Relaxed structures from a DFT study of La in place of Al at the 180° domain wall on (11-20) in wurtzite AlN

They can include metastable forms and reference structures, such as a clean host or a free molecule. Learned potentials proposed many of the starting structures, and made any amorphous part.

The defect with the wall at one place (Al119LaN120), relaxed in r2SCAN+rVV10:
240
Lattice="9.9454 0 0 0 10.7515 0 -0.0003 2.6871 23.3518" pbc="T T T"
N 2.794 2.966 0.825
Al 4.708 2.978 0.831
N 7.763 2.97 0.832
Al 9.677 2.98 0.844
N 0.309 4.74 0.822
Al 2.223 4.728 0.826
N 5.278 4.741 0.82
Al 7.192 4.731 0.828
N 2.795 8.341 0.822
N 7.766 8.344 0.823
Al 4.708 8.353 0.827
Al 9.68 8.354 0.831
N 0.31 10.113 0.83
Al 2.224 10.103 0.83
N 5.279 10.115 0.823
Al 7.193 10.105 0.83
Al 4.695 0.272 2.347
Al 9.667 0.272 2.349
Al 2.209 2.058 2.349
Al 4.694 5.648 2.344
Al 9.667 5.649 2.342
N 2.805 5.651 2.348
N 7.777 5.652 2.349
Al 2.208 7.434 2.345
Al 7.18 7.436 2.346
N 2.806 0.274 2.352
N 7.777 0.276 2.352
N 0.32 2.055 2.358
N 5.29 2.056 2.353
Al 7.179 2.059 2.351
N 0.319 7.432 2.351
N 5.291 7.432 2.35
N 2.801 2.958 3.898
Al 4.697 2.959 3.899
N 7.773 2.958 3.899
Al 9.67 2.959 3.899
N 0.314 4.749 3.888
Al 2.21 4.748 3.893
N 5.287 4.749 3.893
Al 7.183 4.748 3.894
N 2.8 8.333 3.897
Al 4.697 8.335 3.897
N 7.773 8.334 3.896
Al 9.67 8.335 3.896
N 0.314 10.124 3.898
Al 2.21 10.123 3.898
N 5.287 10.125 3.898
Al 7.183 10.124 3.898
N 0.319 2.054 5.44
Al 2.208 2.057 5.448
N 5.291 2.055 5.444
Al 7.181 2.06 5.449
Al 4.695 5.649 5.442
Al 9.667 5.649 5.434
N 2.808 5.652 5.436
N 7.777 5.652 5.438
N 0.319 7.432 5.441
Al 2.209 7.435 5.447
N 5.291 7.433 5.444
Al 7.181 7.436 5.446
N 2.806 11.025 5.444
Al 4.695 11.023 5.449
N 7.777 11.027 5.444
Al 9.667 11.024 5.447
N 0.319 4.736 6.942
N 2.796 2.962 6.972
Al 4.709 2.975 6.968
N 7.765 2.97 6.97
Al 9.68 2.978 6.958
Al 2.232 4.725 6.956
N 5.275 4.739 6.965
Al 7.189 4.731 6.959
N 2.794 8.341 6.973
N 7.765 8.345 6.968
Al 4.708 8.354 6.968
Al 9.678 8.356 6.962
N 0.31 10.114 6.966
Al 2.224 10.103 6.966
N 5.279 10.117 6.974
Al 7.193 10.106 6.967
Al 2.896 2.037 8.605
Al 7.868 2.042 8.602
N 9.782 2.043 8.581
N 4.81 2.052 8.603
Al 0.413 5.672 8.556
N 2.326 5.656 8.589
Al 5.376 5.667 8.596
N 7.287 5.659 8.585
Al 2.897 7.418 8.607
N 4.809 7.43 8.602
Al 7.864 7.418 8.6
N 9.781 7.429 8.592
Al 0.407 11.035 8.598
N 2.323 11.026 8.603
Al 5.382 11.041 8.607
N 7.295 11.031 8.599
N 9.771 4.742 10.04
Al 0.418 2.959 10.096
N 2.309 2.962 10.127
Al 5.394 2.963 10.126
N 7.285 2.966 10.128
Al 2.904 4.746 10.116
N 4.79 4.746 10.118
Al 7.886 4.751 10.101
Al 0.422 8.326 10.12
N 2.31 8.332 10.136
Al 5.394 8.335 10.127
N 7.285 8.337 10.125
Al 2.912 10.117 10.125
N 4.798 10.118 10.131
Al 7.878 10.12 10.123
N 9.769 10.103 10.115
N 9.777 2.018 11.617
Al 0.405 5.617 11.588
Al 5.404 5.66 11.648
N 7.275 5.668 11.634
Al 0.429 11.017 11.643
Al 2.902 2.061 11.677
N 4.794 2.059 11.674
Al 7.883 2.051 11.669
N 2.317 5.634 11.695
Al 2.894 7.436 11.694
N 4.789 7.443 11.684
Al 7.883 7.443 11.678
N 9.789 7.434 11.696
N 2.323 11.017 11.678
Al 5.387 11.023 11.679
N 7.28 11.02 11.67
N 9.637 4.581 12.929
Al 0.403 2.898 13.16
Al 5.404 2.919 13.232
N 7.276 2.905 13.235
N 2.316 2.974 13.235
Al 3.036 4.731 13.202
N 4.914 4.727 13.197
Al 7.798 4.711 13.167
Al 0.405 8.428 13.223
Al 5.406 8.361 13.212
N 7.277 8.363 13.198
Al 2.901 10.138 13.242
N 4.795 10.142 13.239
Al 7.882 10.146 13.228
N 9.778 10.205 13.208
N 2.317 8.332 13.259
Al 2.892 2.074 14.799
N 4.789 2.063 14.799
Al 7.882 2.059 14.799
N 9.787 2.101 14.799
La 0.427 5.637 14.799
N 2.756 5.645 14.799
Al 5.376 5.646 14.799
N 7.362 5.644 14.799
Al 3.035 7.483 14.799
N 4.914 7.492 14.799
Al 7.801 7.521 14.799
N 9.641 7.788 14.799
Al 0.412 11.046 14.799
N 2.309 11.03 14.799
Al 5.391 11.022 14.799
N 7.294 11.014 14.799
N 2.318 8.331 16.338
Al 0.403 2.897 16.437
Al 5.405 2.919 16.365
N 7.276 2.904 16.363
N 2.316 2.973 16.362
Al 3.037 4.73 16.394
N 4.914 4.727 16.4
Al 7.799 4.71 16.43
Al 0.405 8.429 16.374
Al 5.406 8.361 16.384
N 7.277 8.362 16.399
Al 2.902 10.138 16.355
N 4.796 10.142 16.359
Al 7.882 10.145 16.369
N 9.778 10.205 16.39
N 9.637 4.58 16.668
N 2.318 5.634 17.901
Al 2.894 7.436 17.904
N 4.79 7.441 17.912
Al 7.883 7.443 17.921
N 9.789 7.433 17.9
N 2.323 11.017 17.919
Al 5.387 11.021 17.921
N 7.28 11.019 17.927
Al 2.902 12.812 17.922
N 4.794 12.809 17.923
Al 7.883 12.802 17.931
Al 0.405 5.616 18.01
Al 5.404 5.658 17.951
N 7.275 5.668 17.963
Al 0.428 11.015 17.957
N 9.777 12.767 17.98
Al 0.415 2.956 19.497
N 2.314 2.957 19.473
Al 5.391 2.96 19.467
N 7.289 2.961 19.472
Al 2.902 4.747 19.475
N 4.795 4.75 19.482
Al 7.884 4.751 19.491
Al 0.419 8.323 19.473
N 2.315 8.326 19.463
Al 5.392 8.331 19.466
N 7.291 8.331 19.476
Al 2.909 10.118 19.467
N 4.803 10.121 19.47
Al 7.876 10.12 19.471
N 9.775 10.106 19.486
N 9.778 4.747 19.559
Al 5.393 5.647 21.032
N 2.316 5.651 21.026
N 7.28 5.65 21.036
Al 2.911 7.434 21.021
N 4.799 7.433 21.016
Al 7.88 7.432 21.028
N 9.771 7.43 21.026
Al 0.421 11.017 21.031
N 2.312 11.022 21.015
Al 5.396 11.023 21.021
N 7.284 11.025 21.019
Al 2.909 12.807 21.023
N 4.799 12.807 21.016
Al 7.88 12.809 21.027
N 9.769 12.799 21.037
Al 0.429 5.651 21.072
N 2.324 2.963 22.548
Al 5.381 2.976 22.542
N 7.295 2.966 22.549
Al 2.898 4.725 22.547
N 2.323 8.342 22.544
N 7.295 8.344 22.549
Al 0.409 8.355 22.545
Al 5.381 8.354 22.54
Al 2.896 10.103 22.541
N 4.81 10.116 22.545
Al 7.867 10.105 22.543
Al 0.408 2.974 22.553
N 4.809 4.737 22.553
Al 7.868 4.728 22.554
N 9.783 4.735 22.578
N 9.782 10.114 22.553

The defect with the wall at one place (Al119LaN120), relaxed in r2SCAN+rVV10:
240
Lattice="9.9454 0 0 0 10.7515 0 -0.0003 2.6871 23.3518" pbc="T T T"
N 2.805 2.968 0.805
Al 4.719 2.978 0.813
N 7.777 2.962 0.808
Al 9.694 2.971 0.803
N 0.319 4.731 0.786
Al 2.233 4.73 0.807
N 5.291 4.74 0.808
Al 7.205 4.725 0.811
N 2.813 8.347 0.79
N 7.774 8.344 0.795
Al 4.724 8.355 0.801
Al 9.687 8.361 0.762
N 0.319 10.117 0.798
Al 2.236 10.106 0.805
N 5.292 10.118 0.807
Al 7.203 10.106 0.813
N 0.329 7.431 2.246
N 2.815 0.274 2.33
Al 4.706 0.271 2.333
N 0.331 2.039 2.321
Al 2.222 2.057 2.328
N 5.302 2.054 2.336
Al 7.189 2.054 2.331
N 7.791 5.65 2.333
Al 9.682 5.647 2.301
N 2.815 5.654 2.333
Al 4.706 5.651 2.332
Al 2.215 7.439 2.307
N 5.31 7.434 2.324
Al 7.196 7.434 2.322
N 7.79 11.02 2.343
Al 9.678 11.014 2.326
Al 9.671 2.954 3.849
N 0.323 4.706 3.823
Al 9.695 8.305 3.794
N 2.825 8.356 3.84
N 2.82 2.956 3.876
Al 4.713 2.959 3.885
N 7.777 2.953 3.884
Al 2.217 4.739 3.875
N 5.306 4.747 3.88
Al 7.198 4.749 3.883
Al 4.695 8.348 3.854
N 7.783 8.322 3.901
N 0.311 10.122 3.902
Al 2.217 10.131 3.884
N 5.311 10.131 3.89
Al 7.207 10.124 3.9
N 0.463 7.269 5.135
N 0.321 2.142 5.414
Al 2.218 2.082 5.434
N 5.305 2.079 5.444
Al 7.199 2.074 5.448
N 2.824 5.593 5.441
Al 4.695 5.607 5.438
Al 9.697 5.586 5.366
N 7.784 5.662 5.442
Al 2.301 7.4 5.372
N 5.186 7.416 5.404
Al 7.064 7.419 5.409
Al 4.694 11.05 5.418
N 2.823 11.051 5.404
Al 9.695 11.116 5.429
N 7.783 11.019 5.465
N 2.806 2.951 7.005
Al 4.709 2.959 7.005
N 7.79 2.966 7.005
Al 9.688 2.983 7.005
Al 2.218 4.747 7.005
N 0.312 4.79 7.005
N 5.311 4.751 7.005
Al 7.208 4.762 7.005
N 2.736 8.332 7.005
Al 4.721 8.335 7.005
N 7.345 8.333 7.004
La 9.674 8.324 7.004
Al 2.298 10.21 7.005
N 5.186 10.18 7.005
Al 7.064 10.17 7.005
N 0.458 10.476 7.005
N 7.782 11.019 8.544
N 0.321 2.142 8.596
Al 2.217 2.082 8.575
N 5.304 2.079 8.565
Al 7.198 2.074 8.56
N 2.824 5.592 8.569
Al 4.695 5.607 8.571
Al 9.696 5.586 8.643
N 7.783 5.662 8.568
Al 2.3 7.399 8.636
N 5.185 7.415 8.606
Al 7.063 7.419 8.599
Al 4.694 11.05 8.591
N 2.822 11.05 8.605
Al 9.694 11.117 8.58
N 0.462 7.269 8.874
N 2.82 2.956 10.133
Al 4.713 2.958 10.127
N 7.777 2.954 10.125
Al 2.217 4.739 10.137
N 5.306 4.746 10.129
Al 7.198 4.75 10.128
N 7.782 8.322 10.106
N 0.31 10.121 10.106
Al 2.217 10.132 10.127
N 5.31 10.13 10.118
Al 7.206 10.124 10.111
Al 9.671 2.953 10.163
N 0.323 4.705 10.186
Al 4.695 8.347 10.157
Al 9.694 8.305 10.216
N 2.825 8.356 10.169
N 0.325 2.043 11.692
Al 2.224 2.058 11.677
N 5.297 2.058 11.676
Al 7.191 2.055 11.673
N 2.811 5.65 11.678
Al 4.709 5.649 11.673
N 7.786 5.646 11.678
Al 9.685 5.645 11.703
Al 2.215 7.44 11.697
N 5.305 7.439 11.687
Al 7.198 7.436 11.681
N 2.809 11.02 11.682
Al 4.707 11.02 11.672
N 7.785 11.015 11.669
Al 9.68 11.011 11.679
N 0.321 7.435 11.764
N 2.815 2.962 13.225
Al 4.704 2.96 13.227
N 7.788 2.959 13.221
Al 9.678 2.955 13.237
N 0.331 4.737 13.243
Al 2.22 4.747 13.233
N 5.301 4.745 13.222
Al 7.191 4.745 13.229
N 2.82 8.339 13.242
Al 4.707 8.336 13.238
N 7.783 8.34 13.232
N 0.329 10.119 13.231
Al 2.22 10.121 13.234
N 5.301 10.121 13.222
Al 7.189 10.123 13.227
Al 9.671 8.34 13.278
Al 2.232 2.042 14.749
Al 7.204 2.041 14.746
Al 4.719 5.665 14.748
Al 4.718 11.043 14.746
N 0.318 2.051 14.759
N 5.29 2.053 14.751
N 2.805 5.655 14.756
N 7.776 5.652 14.754
Al 9.692 5.663 14.759
N 0.316 7.424 14.784
Al 2.232 7.417 14.76
N 5.291 7.426 14.759
Al 7.202 7.413 14.753
N 2.805 11.033 14.755
N 7.776 11.03 14.75
Al 9.691 11.044 14.751
Al 0.42 2.979 16.389
N 2.334 2.968 16.381
Al 5.392 2.978 16.384
N 7.306 2.965 16.379
Al 2.907 4.729 16.387
N 4.821 4.74 16.381
Al 7.876 4.727 16.388
N 9.79 4.738 16.388
N 2.337 8.346 16.389
N 7.306 8.342 16.383
Al 0.423 8.356 16.402
Al 5.392 8.354 16.389
Al 2.908 10.106 16.386
N 4.822 10.116 16.378
Al 7.877 10.104 16.384
N 9.791 10.116 16.38
Al 2.92 2.06 17.904
Al 0.433 5.648 17.907
Al 5.406 5.647 17.905
N 2.323 5.651 17.91
N 7.295 5.65 17.91
Al 2.921 7.435 17.908
N 4.81 7.431 17.911
Al 7.892 7.434 17.906
N 9.78 7.431 17.916
Al 0.433 11.025 17.9
N 2.323 11.028 17.907
Al 5.406 11.024 17.902
N 7.295 11.026 17.905
N 4.809 12.808 17.908
Al 7.892 12.81 17.903
N 9.781 12.808 17.909
N 9.786 10.124 19.446
Al 0.43 2.959 19.454
N 2.327 2.958 19.454
Al 5.403 2.959 19.454
N 7.3 2.957 19.454
Al 2.917 4.748 19.455
N 4.813 4.749 19.455
Al 7.89 4.747 19.455
N 9.786 4.748 19.455
Al 0.43 8.335 19.456
N 2.327 8.334 19.457
Al 5.403 8.334 19.456
N 7.299 8.333 19.456
Al 2.917 10.124 19.451
N 4.813 10.125 19.451
Al 7.89 10.123 19.45
Al 0.433 5.648 21.004
Al 5.405 5.647 21.006
N 7.294 5.649 21.001
N 2.323 5.651 21.002
Al 2.92 7.435 21.006
N 4.809 7.431 21.002
Al 7.892 7.433 21.005
N 9.781 7.43 20.997
Al 0.433 11.024 20.992
N 2.323 11.028 20.995
Al 5.405 11.024 21
N 7.292 11.027 20.994
Al 2.92 12.812 21.003
N 4.809 12.808 21.001
Al 7.891 12.81 21.005
N 9.781 12.808 20.998
Al 0.422 2.98 22.519
N 2.335 2.969 22.526
Al 5.392 2.978 22.525
N 7.306 2.965 22.53
Al 2.907 4.73 22.524
N 4.822 4.74 22.531
Al 7.877 4.727 22.524
N 9.79 4.738 22.523
N 2.335 8.346 22.527
N 7.305 8.337 22.53
Al 0.42 8.354 22.515
Al 5.392 8.35 22.525
Al 2.911 10.106 22.516
N 4.826 10.114 22.523
Al 7.868 10.1 22.513
N 9.781 10.111 22.5

The defect with the wall at one place (Al119LaN120), relaxed in r2SCAN+rVV10:
240
Lattice="9.9454 0 0 0 10.7515 0 -0.0003 2.6871 23.3518" pbc="T T T"
N 2.796 2.966 0.814
Al 4.71 2.978 0.82
N 7.767 2.967 0.814
Al 9.682 2.979 0.819
N 0.31 4.739 0.816
Al 2.224 4.728 0.82
N 5.281 4.739 0.816
Al 7.195 4.729 0.821
N 2.796 8.342 0.816
N 7.767 8.343 0.817
Al 4.71 8.353 0.821
Al 9.681 8.354 0.822
N 0.31 10.114 0.805
Al 2.224 10.104 0.816
N 5.28 10.115 0.811
Al 7.194 10.104 0.816
N 2.808 0.275 2.337
Al 4.696 0.272 2.333
N 7.779 0.276 2.335
Al 9.668 0.273 2.322
N 0.32 2.056 2.339
Al 2.21 2.058 2.336
N 5.293 2.056 2.344
Al 7.182 2.06 2.337
N 2.807 5.649 2.343
Al 4.696 5.646 2.339
Al 9.669 5.647 2.337
N 7.779 5.65 2.344
N 0.321 7.429 2.339
Al 2.21 7.433 2.338
N 5.293 7.43 2.344
Al 7.182 7.433 2.339
N 2.803 2.957 3.889
Al 4.7 2.958 3.891
N 7.774 2.958 3.888
Al 9.671 2.96 3.884
N 0.315 4.748 3.885
Al 2.212 4.747 3.888
N 5.29 4.748 3.89
Al 7.186 4.749 3.891
N 2.803 8.331 3.889
Al 4.699 8.332 3.89
N 7.775 8.332 3.888
Al 9.672 8.332 3.881
N 0.317 10.121 3.86
Al 2.213 10.121 3.881
N 5.29 10.122 3.881
Al 7.184 10.122 3.879
N 0.32 2.053 5.427
Al 2.209 2.054 5.436
N 5.293 2.057 5.441
Al 7.184 2.061 5.44
N 2.809 5.647 5.434
Al 4.698 5.644 5.442
N 7.778 5.649 5.441
Al 9.669 5.643 5.438
N 0.318 7.426 5.424
Al 2.207 7.431 5.438
N 5.295 7.429 5.438
Al 7.184 7.436 5.442
N 2.815 11.027 5.424
Al 4.699 11.024 5.428
N 7.778 11.028 5.42
Al 9.668 11.024 5.398
N 0.323 4.722 6.949
Al 9.682 8.36 6.942
N 0.339 10.112 6.881
Al 2.241 10.1 6.945
Al 7.187 10.113 6.942
N 2.783 2.952 6.971
Al 4.696 2.969 6.967
N 7.778 2.967 6.963
Al 9.689 2.969 6.955
Al 2.234 4.72 6.955
N 5.273 4.731 6.969
Al 7.191 4.724 6.963
N 2.795 8.334 6.965
Al 4.709 8.348 6.961
N 7.766 8.354 6.964
N 5.269 10.114 6.951
N 9.788 7.378 8.533
Al 0.38 11.015 8.501
Al 2.872 2.036 8.616
N 4.783 2.056 8.61
Al 7.872 2.054 8.602
N 9.796 2.053 8.614
N 2.333 5.643 8.594
Al 0.421 5.653 8.565
Al 5.374 5.662 8.601
N 7.283 5.654 8.591
Al 2.893 7.411 8.6
N 4.799 7.421 8.595
Al 7.877 7.406 8.588
N 2.314 11.012 8.611
Al 5.388 11.058 8.572
N 7.27 11.064 8.556
N 9.623 9.948 9.805
Al 0.405 8.276 10.047
Al 5.405 2.986 10.107
N 7.271 2.992 10.097
Al 0.406 3.052 10.119
Al 2.904 4.756 10.136
N 4.79 4.76 10.139
Al 7.883 4.768 10.123
N 9.773 4.822 10.108
Al 5.406 8.296 10.125
N 7.27 8.284 10.13
N 2.309 8.351 10.132
Al 3.033 10.103 10.092
N 4.904 10.098 10.095
Al 7.796 10.085 10.053
N 2.309 2.956 10.158
Al 3.033 2.103 11.697
N 4.912 2.114 11.696
Al 7.8 2.144 11.697
N 9.641 2.406 11.695
Al 5.39 5.646 11.697
N 7.293 5.639 11.695
Al 0.41 5.672 11.696
N 2.308 5.653 11.694
Al 2.891 7.448 11.696
N 4.788 7.439 11.694
Al 7.881 7.436 11.695
N 9.786 7.481 11.691
La 0.42 11.004 11.681
N 2.748 11.019 11.693
Al 5.376 11.021 11.695
N 7.362 11.018 11.692
N 2.316 2.955 13.235
Al 5.404 2.985 13.281
N 7.276 2.986 13.295
Al 0.404 3.05 13.269
Al 2.9 4.761 13.25
N 4.794 4.766 13.256
Al 7.881 4.77 13.265
N 9.778 4.829 13.285
Al 0.402 8.274 13.332
N 2.315 8.349 13.258
Al 5.403 8.295 13.26
N 7.275 8.281 13.259
Al 3.033 10.107 13.288
N 4.912 10.103 13.295
Al 7.799 10.087 13.324
N 9.639 9.959 13.559
Al 2.893 2.06 14.801
N 4.788 2.066 14.809
Al 7.883 2.067 14.817
N 9.789 2.058 14.797
N 2.322 5.642 14.815
Al 5.386 5.646 14.817
N 7.279 5.644 14.824
Al 2.901 7.437 14.818
N 4.793 7.433 14.819
Al 7.882 7.426 14.826
N 2.317 11.01 14.797
Al 5.403 11.034 14.846
Al 0.428 5.64 14.852
N 9.776 7.393 14.874
Al 0.405 10.993 14.903
N 7.274 11.043 14.858
Al 0.419 2.947 16.37
N 2.314 2.952 16.358
Al 5.391 2.956 16.364
N 7.29 2.956 16.371
Al 2.908 4.744 16.365
N 4.802 4.745 16.366
Al 7.875 4.746 16.368
N 9.774 4.73 16.381
Al 0.414 8.332 16.393
N 2.313 8.334 16.367
Al 5.39 8.335 16.365
N 7.288 8.337 16.367
Al 2.901 10.124 16.372
N 4.794 10.125 16.377
Al 7.883 10.128 16.387
N 9.777 10.122 16.451
Al 2.907 2.062 17.914
N 4.803 2.061 17.914
Al 0.418 5.639 17.924
N 2.316 5.643 17.913
Al 5.392 5.644 17.915
N 7.288 5.646 17.917
Al 2.905 7.435 17.916
N 4.803 7.436 17.914
Al 7.877 7.436 17.92
N 9.773 7.428 17.934
N 2.32 11.024 17.923
Al 5.389 11.021 17.925
N 7.284 11.022 17.932
Al 7.876 12.811 17.921
N 9.775 12.81 17.923
Al 0.424 11.024 17.963
Al 0.42 2.959 19.466
N 2.317 2.958 19.462
Al 5.393 2.958 19.462
N 7.289 2.958 19.467
Al 2.907 4.748 19.462
N 4.803 4.749 19.464
Al 7.878 4.748 19.464
N 9.775 4.747 19.471
Al 0.419 8.331 19.474
N 2.317 8.332 19.466
Al 5.392 8.332 19.464
N 7.289 8.332 19.468
Al 2.909 10.122 19.468
N 4.803 10.122 19.471
Al 7.878 10.123 19.474
N 9.775 10.121 19.494
Al 0.423 5.647 21.019
N 2.313 5.649 21.01
Al 5.396 5.647 21.015
N 7.285 5.65 21.012
Al 2.91 7.433 21.017
N 4.799 7.431 21.012
Al 7.882 7.433 21.019
N 9.771 7.429 21.019
Al 0.425 11.024 21.032
N 2.314 11.026 21.015
Al 5.396 11.023 21.02
N 7.284 11.026 21.019
Al 2.91 12.81 21.014
N 4.799 12.807 21.009
Al 7.882 12.809 21.017
N 9.772 12.807 21.012
Al 0.411 2.979 22.531
N 2.325 2.967 22.536
Al 5.382 2.978 22.531
N 7.296 2.967 22.538
Al 2.897 4.728 22.533
N 4.811 4.74 22.539
Al 7.868 4.728 22.534
N 9.783 4.739 22.54
N 2.325 8.341 22.54
N 7.296 8.341 22.541
Al 0.41 8.352 22.538
Al 5.382 8.352 22.535
Al 2.898 10.103 22.536
N 4.811 10.114 22.542
Al 7.868 10.103 22.538
N 9.783 10.113 22.548

The defect with the wall at one place (Al119LaN120), relaxed in r2SCAN+rVV10:
240
Lattice="9.9454 0 0 0 10.7515 0 -0.0003 2.6871 23.3518" pbc="T T T"
N 2.792 2.966 0.814
Al 4.706 2.979 0.818
N 7.765 2.968 0.812
Al 9.679 2.979 0.819
N 0.307 4.739 0.816
Al 2.221 4.728 0.821
N 5.278 4.74 0.814
Al 7.192 4.729 0.819
N 2.793 8.342 0.815
N 7.764 8.344 0.816
Al 4.707 8.354 0.819
Al 9.679 8.354 0.822
N 0.307 10.114 0.806
Al 2.221 10.104 0.817
N 5.277 10.116 0.808
Al 7.191 10.104 0.813
N 2.803 0.275 2.338
Al 4.691 0.273 2.329
N 7.775 0.277 2.331
Al 9.664 0.273 2.323
N 0.316 2.057 2.341
Al 2.205 2.059 2.337
N 5.288 2.057 2.341
Al 7.178 2.06 2.333
N 2.803 5.649 2.344
Al 4.692 5.648 2.337
Al 9.665 5.648 2.336
N 7.775 5.651 2.34
N 0.317 7.43 2.34
Al 2.206 7.433 2.337
N 5.289 7.431 2.341
Al 7.178 7.434 2.336
N 2.797 2.958 3.89
Al 4.694 2.959 3.889
N 7.769 2.961 3.882
Al 9.666 2.96 3.888
N 0.312 4.748 3.884
Al 2.208 4.748 3.892
N 5.284 4.749 3.888
Al 7.181 4.75 3.888
N 2.799 8.332 3.888
Al 4.695 8.333 3.888
N 7.771 8.335 3.885
Al 9.668 8.332 3.885
N 0.314 10.121 3.863
Al 2.209 10.123 3.886
N 5.283 10.124 3.876
Al 7.179 10.125 3.874
N 0.308 2.059 5.433
Al 2.204 2.058 5.437
N 5.281 2.063 5.438
Al 7.18 2.063 5.428
N 2.797 5.643 5.443
Al 4.694 5.646 5.435
N 7.771 5.648 5.433
Al 9.669 5.642 5.43
N 0.309 7.434 5.43
Al 2.205 7.435 5.435
N 5.288 7.435 5.434
Al 7.186 7.438 5.433
N 2.796 11.023 5.433
Al 4.688 11.024 5.418
N 7.771 11.025 5.413
Al 9.668 11.022 5.396
N 0.323 10.128 6.925
N 2.787 2.949 6.997
Al 9.667 2.948 6.992
Al 4.677 2.963 6.986
N 7.778 2.968 6.971
N 0.317 4.726 6.973
Al 2.204 4.738 6.994
N 5.285 4.743 6.983
Al 7.176 4.747 6.98
N 2.806 8.339 6.979
Al 4.691 8.335 6.98
N 7.777 8.343 6.986
Al 9.672 8.344 6.984
Al 2.213 10.126 6.993
N 5.281 10.117 6.952
Al 7.161 10.124 6.95
Al 9.596 11.023 8.41
N 0.295 2.032 8.546
Al 2.225 2.017 8.535
N 5.259 2.081 8.517
Al 7.17 2.076 8.494
N 2.798 5.64 8.52
Al 4.705 5.659 8.511
N 7.763 5.654 8.5
Al 9.677 5.669 8.472
N 0.349 7.389 8.459
Al 2.246 7.408 8.501
N 5.267 7.423 8.507
Al 7.186 7.409 8.502
N 2.834 11.012 8.53
Al 4.764 11.052 8.483
N 7.682 11.063 8.465
N 9.626 9.916 9.852
Al 5.398 3.017 10.142
N 7.285 3.007 10.115
Al 0.397 3.076 10.138
N 9.801 4.832 10.124
Al 0.39 8.273 10.089
Al 3.058 10.064 10.137
N 4.957 10.103 10.101
Al 7.766 10.067 10.076
N 2.324 2.955 10.173
Al 2.89 4.737 10.167
N 4.802 4.764 10.164
Al 7.884 4.758 10.154
N 2.329 8.349 10.153
Al 5.397 8.306 10.161
N 7.277 8.279 10.161
Al 3.039 2.095 11.69
N 4.911 2.111 11.697
Al 7.808 2.146 11.69
N 9.641 2.412 11.696
Al 5.398 5.649 11.698
N 7.295 5.643 11.701
Al 0.42 5.668 11.701
N 2.309 5.651 11.702
Al 2.896 7.44 11.697
N 4.786 7.434 11.703
Al 7.89 7.432 11.699
N 9.788 7.466 11.706
La 0.426 11.016 11.664
N 2.753 11.011 11.695
Al 5.395 11.026 11.694
N 7.365 11.026 11.694
N 2.322 2.949 13.233
Al 0.41 3.049 13.271
Al 5.408 2.984 13.284
N 7.279 2.984 13.294
Al 2.906 4.756 13.256
N 4.799 4.765 13.259
Al 7.886 4.766 13.27
N 9.782 4.825 13.29
Al 0.409 8.276 13.336
N 2.32 8.344 13.261
Al 5.409 8.296 13.266
N 7.28 8.281 13.261
Al 3.035 10.102 13.293
N 4.915 10.104 13.293
Al 7.809 10.087 13.324
N 9.648 9.961 13.551
Al 2.897 2.058 14.801
N 4.793 2.064 14.81
Al 7.886 2.066 14.816
N 9.792 2.056 14.797
N 2.325 5.639 14.817
Al 5.39 5.645 14.819
N 7.283 5.643 14.825
Al 2.905 7.434 14.82
N 4.797 7.432 14.821
Al 7.886 7.426 14.828
N 2.321 11.008 14.799
Al 5.408 11.033 14.845
Al 0.431 5.639 14.854
N 9.78 7.392 14.877
Al 0.409 10.992 14.899
N 7.279 11.042 14.856
Al 0.421 2.946 16.37
N 2.317 2.95 16.359
Al 5.394 2.954 16.364
N 7.292 2.955 16.37
Al 2.911 4.742 16.367
N 4.805 4.744 16.367
Al 7.878 4.744 16.369
N 9.776 4.729 16.383
Al 0.417 8.331 16.394
N 2.316 8.332 16.369
Al 5.393 8.335 16.366
N 7.291 8.337 16.369
Al 2.904 10.123 16.373
N 4.797 10.124 16.377
Al 7.886 10.127 16.387
N 9.78 10.122 16.45
Al 2.909 2.061 17.914
Al 0.419 5.638 17.925
N 2.317 5.642 17.914
Al 5.394 5.644 17.915
N 7.29 5.645 17.917
Al 2.907 7.434 17.918
N 4.804 7.434 17.915
Al 7.879 7.436 17.92
N 9.775 7.427 17.935
N 2.321 11.023 17.924
Al 5.391 11.02 17.925
N 7.285 11.022 17.931
N 4.804 12.811 17.914
Al 7.878 12.81 17.92
N 9.776 12.809 17.923
Al 0.426 11.024 17.962
Al 0.42 2.959 19.466
N 2.317 2.957 19.462
Al 5.394 2.958 19.461
N 7.289 2.958 19.466
Al 2.907 4.747 19.463
N 4.803 4.748 19.464
Al 7.879 4.747 19.464
N 9.775 4.746 19.472
Al 0.42 8.331 19.475
N 2.317 8.332 19.467
Al 5.393 8.332 19.464
N 7.289 8.332 19.468
Al 2.909 10.122 19.469
N 4.803 10.122 19.471
Al 7.879 10.123 19.473
N 9.775 10.12 19.494
Al 0.423 5.647 21.02
N 2.312 5.649 21.01
Al 5.395 5.647 21.015
N 7.284 5.65 21.011
Al 2.909 7.433 21.017
N 4.798 7.431 21.011
Al 7.881 7.433 21.018
N 9.771 7.429 21.019
Al 0.424 11.023 21.032
N 2.313 11.025 21.015
Al 5.395 11.023 21.019
N 7.283 11.026 21.018
Al 2.91 12.809 21.014
N 4.798 12.807 21.008
Al 7.882 12.809 21.016
N 9.771 12.807 21.012
Al 0.41 2.978 22.531
N 2.324 2.966 22.537
Al 5.38 2.978 22.53
N 7.294 2.967 22.536
Al 2.895 4.728 22.533
N 4.809 4.74 22.538
Al 7.867 4.728 22.533
N 9.782 4.739 22.541
N 2.323 8.341 22.541
N 7.294 8.342 22.54
Al 0.408 8.352 22.538
Al 5.38 8.353 22.534
Al 2.895 10.102 22.536
N 4.808 10.114 22.541
Al 7.867 10.103 22.537
N 9.781 10.113 22.548
